Relaxed surfaces of Nb3Ga2 (P4/mbm)

Miller indices refer to the conventional cell with roughly a = 6.9 Å, c = 3.5 Å. A slab's termination, or an adsorbate's site, needn't be the most stable one. Unless it was free, the lattice is the bulk crystal's, which may come from another functional.

A (201) slab with F added as an adsorbate (1 F, 16 Ga and 24 Nb atoms), relaxed in r2SCAN with the first 20 atoms held:
41
Lattice="6.9039 0 0 0 9.8479 0 0 0 23.3997" pbc="T T F"
Ga 4.29 3.087 5.975
Ga 6.066 8.011 5.975
Nb 4.585 0.177 6.633
Nb 5.771 5.101 6.633
Nb 6.839 2.624 6.897
Nb 3.517 7.548 6.897
Ga 2.511 1.817 7.068
Ga 0.941 6.741 7.068
Nb 2.229 4.488 7.275
Nb 1.222 9.412 7.275
Ga 6.057 0.725 8.666
Ga 4.299 5.649 8.666
Nb 4.54 2.899 8.83
Nb 5.816 7.823 8.83
Nb 3.437 0.105 9.184
Nb 0.015 5.029 9.184
Nb 1.27 2.239 9.494
Nb 2.182 7.163 9.494
Ga 2.59 4.453 9.943
Ga 0.862 9.377 9.943
Ga 6.04 3.161 10.961
Ga 4.318 8.081 10.984
Nb 5.649 0.445 11.407
Nb 4.701 5.369 11.389
Nb 3.472 2.576 11.718
Nb 6.886 7.501 11.738
Nb 1.109 4.713 12.08
Nb 2.36 9.627 12.071
Ga 0.863 1.964 12.194
Ga 2.594 6.895 12.25
Nb 5.73 3.058 13.635
Ga 5.96 5.698 13.745
Nb 4.655 7.991 13.685
Ga 4.363 0.862 13.794
Nb 0.084 0.14 14.002
Nb 3.379 4.996 14
Nb 2.27 2.474 14.267
Nb 1.079 7.4 14.299
Ga 0.855 4.538 14.941
Ga 2.597 9.442 14.892
F 6.243 8.387 15.303

A (201) slab with F added as an adsorbate (1 F, 16 Ga and 24 Nb atoms), relaxed in r2SCAN with the first 20 atoms held:
41
Lattice="6.9039 0 0 0 9.8479 0 0 0 23.3997" pbc="T T F"
Ga 4.29 3.087 5.975
Ga 6.066 8.011 5.975
Nb 4.585 0.177 6.633
Nb 5.771 5.101 6.633
Nb 6.839 2.624 6.897
Nb 3.517 7.548 6.897
Ga 2.511 1.817 7.068
Ga 0.941 6.741 7.068
Nb 2.229 4.488 7.275
Nb 1.222 9.412 7.275
Ga 6.057 0.725 8.666
Ga 4.299 5.649 8.666
Nb 4.54 2.899 8.83
Nb 5.816 7.823 8.83
Nb 3.437 0.105 9.184
Nb 0.015 5.029 9.184
Nb 1.27 2.239 9.494
Nb 2.182 7.163 9.494
Ga 2.59 4.453 9.943
Ga 0.862 9.377 9.943
Ga 6.037 3.138 10.946
Ga 4.309 8.065 10.97
Nb 5.623 0.436 11.406
Nb 4.735 5.371 11.354
Nb 3.465 2.592 11.733
Nb 0.003 7.498 11.7
Nb 1.061 4.702 12.025
Nb 2.362 9.62 12.077
Ga 0.842 1.952 12.238
Ga 2.635 6.823 12.288
Nb 5.656 3.112 13.601
Nb 4.693 8.039 13.641
Ga 5.99 5.78 13.694
Ga 4.381 0.856 13.841
Nb 0.053 0.034 13.994
Nb 2.3 2.482 14.283
Nb 3.441 5.011 14.299
Nb 1.111 7.42 14.277
Ga 0.778 4.49 14.861
Ga 2.594 9.446 14.925
F 3.807 5.216 16.145

A (201) slab (16 Ga and 24 Nb atoms), relaxed in r2SCAN with the first 20 atoms held:
40
Lattice="6.9039 0 0 0 9.8479 0 0 0 23.3997" pbc="T T F"
Ga 4.29 3.087 5.975
Ga 6.066 8.011 5.975
Nb 4.585 0.177 6.633
Nb 5.771 5.101 6.633
Nb 6.839 2.624 6.897
Nb 3.517 7.548 6.897
Ga 2.511 1.817 7.068
Ga 0.941 6.741 7.068
Nb 2.229 4.488 7.275
Nb 1.222 9.412 7.275
Ga 6.057 0.725 8.666
Ga 4.299 5.649 8.666
Nb 4.54 2.899 8.83
Nb 5.816 7.823 8.83
Nb 3.437 0.105 9.184
Nb 0.015 5.029 9.184
Nb 1.27 2.239 9.494
Nb 2.182 7.163 9.494
Ga 2.59 4.453 9.943
Ga 0.862 9.377 9.943
Ga 6.041 3.143 10.955
Ga 4.315 8.066 10.957
Nb 5.635 0.432 11.409
Nb 4.721 5.356 11.408
Nb 3.466 2.567 11.714
Nb 6.89 7.491 11.715
Nb 1.087 4.7 12.067
Nb 2.365 9.624 12.067
Ga 0.848 1.95 12.234
Ga 2.606 6.874 12.236
Nb 5.685 3.11 13.624
Nb 4.676 8.036 13.625
Ga 4.395 0.859 13.832
Ga 5.961 5.783 13.835
Nb 0.064 0.054 14.006
Nb 3.388 4.973 14.004
Nb 2.323 2.503 14.265
Nb 1.126 7.427 14.265
Ga 0.837 4.509 14.919
Ga 2.615 9.435 14.919
